Relaxed crystal structures

Mg2ZrO4 (R-3m), relaxed in r2SCAN:
{"group": "R-3m", "cell": {"a": 3.483, "c": 22.51}, "sites": [["Mg", "6c", 0, 0, 0.2116], ["Zr", "3a", 0, 0, 0], ["O", "6c", 0, 0, 0.1185], ["O", "6c", 0, 0, 0.2996]]}

Mg2ZrO4 (P-4m2), relaxed in r2SCAN:
{"group": "P-4m2", "cell": {"a": 4.108, "c": 52.398}, "sites": [["Zr", "1a", 0, 0, 0], ["Zr", "2g", 0, 0.5, 0.0496], ["Zr", "2f", 0.5, 0.5, 0.0993], ["Zr", "2g", 0, 0.5, 0.851], ["Zr", "2e", 0, 0, 0.1985], ["Zr", "2g", 0, 0.5, 0.2472], ["O", "2e", 0, 0, 0.0407], ["O", "2g", 0, 0.5, 0.009], ["O", "2g", 0, 0.5, 0.0903], ["O", "2f", 0.5, 0.5, 0.0586], ["O", "2f", 0.5, 0.5, 0.14], ["O", "2g", 0, 0.5, 0.8917], ["O", "2g", 0, 0.5, 0.8105], ["O", "2e", 0, 0, 0.158], ["O", "2e", 0, 0, 0.2396], ["O", "2g", 0, 0.5, 0.2071], ["O", "2f", 0.5, 0.5, 0.2543], ["Mg", "2e", 0, 0, 0.2971], ["Mg", "2f", 0.5, 0.5, 0.293], ["O", "2g", 0, 0.5, 0.2913], ["O", "2g", 0, 0.5, 0.702], ["Mg", "2g", 0, 0.5, 0.3377], ["Mg", "2g", 0, 0.5, 0.6634], ["O", "2e", 0, 0, 0.3369], ["O", "2f", 0.5, 0.5, 0.3371], ["Mg", "2e", 0, 0, 0.3779], ["Mg", "2f", 0.5, 0.5, 0.3777], ["O", "2g", 0, 0.5, 0.3778], ["O", "2g", 0, 0.5, 0.6221], ["Mg", "2g", 0, 0.5, 0.4186], ["Mg", "2g", 0, 0.5, 0.5815], ["O", "2e", 0, 0, 0.4186], ["O", "2f", 0.5, 0.5, 0.4186], ["Mg", "2e", 0, 0, 0.4593], ["Mg", "2f", 0.5, 0.5, 0.4593], ["O", "2g", 0, 0.5, 0.4593], ["O", "2g", 0, 0.5, 0.5407], ["Mg", "2g", 0, 0.5, 0.5], ["O", "1d", 0, 0, 0.5], ["O", "1c", 0.5, 0.5, 0.5]]}

Mg2ZrO4 (P2/c), relaxed in r2SCAN:
{"group": "P2/c", "cell": {"a": 24.637, "b": 5.904, "c": 5.205, "beta": 90.18}, "sites": [["Zr", "2e", 0, 0.1802, 0.25], ["Zr", "4g", 0.1, 0.6799, 0.2517], ["Zr", "4g", 0.1988, 0.1812, 0.255], ["O", "4g", 0.0549, 0.3925, 0.4214], ["O", "4g", 0.0452, 0.8932, 0.4225], ["O", "4g", 0.1454, 0.3965, 0.0775], ["O", "4g", 0.1553, 0.8924, 0.0866], ["O", "4g", 0.2585, 0.367, 0.4014], ["O", "4g", 0.2513, 0.893, 0.4426], ["Mg", "4g", 0.3029, 0.1273, 0.5935], ["Mg", "4g", 0.3029, 0.6194, 0.5748], ["O", "4g", 0.3526, 0.1236, 0.2497], ["O", "4g", 0.352, 0.6268, 0.2513], ["Mg", "4g", 0.4016, 0.1238, 0.9181], ["Mg", "4g", 0.4015, 0.6264, 0.916], ["O", "4g", 0.4509, 0.1254, 0.5835], ["O", "4g", 0.4506, 0.6245, 0.5835], ["Mg", "2f", 0.5, 0.125, 0.25], ["Mg", "2f", 0.5, 0.6249, 0.25]]}

Mg2ZrO4 (P2/c), relaxed in r2SCAN:
{"group": "P2/c", "cell": {"a": 5.4, "b": 6.06, "c": 5.581, "beta": 114.79}, "sites": [["Zr", "2e", 0, 0.1281, 0.25], ["Mg", "2e", 0, 0.6245, 0.25], ["Mg", "2f", 0.5, 0.3857, 0.25], ["O", "4g", 0.2058, 0.1406, 0.0085], ["O", "4g", 0.2493, 0.3876, 0.4695]]}

Mg2ZrO4 (C2/c), relaxed in r2SCAN:
{"group": "C2/c", "cell": {"a": 29.854, "b": 5.926, "c": 5.216, "beta": 96.4}, "sites": [["Mg", "8f", 0.168, 0.1189, 0.0389], ["Mg", "8f", 0.1684, 0.3729, 0.5204], ["Mg", "8f", 0.2499, 0.1253, 0.7523], ["Zr", "4e", 0, 0.1776, 0.25], ["Zr", "8f", 0.0819, 0.3207, 0.8001], ["O", "8f", 0.0376, 0.1052, 0.9469], ["O", "8f", 0.0457, 0.3915, 0.4446], ["O", "8f", 0.1254, 0.3934, 0.1418], ["O", "8f", 0.1314, 0.134, 0.688], ["O", "8f", 0.2087, 0.1271, 0.3887], ["O", "8f", 0.2096, 0.3771, 0.8905]]}
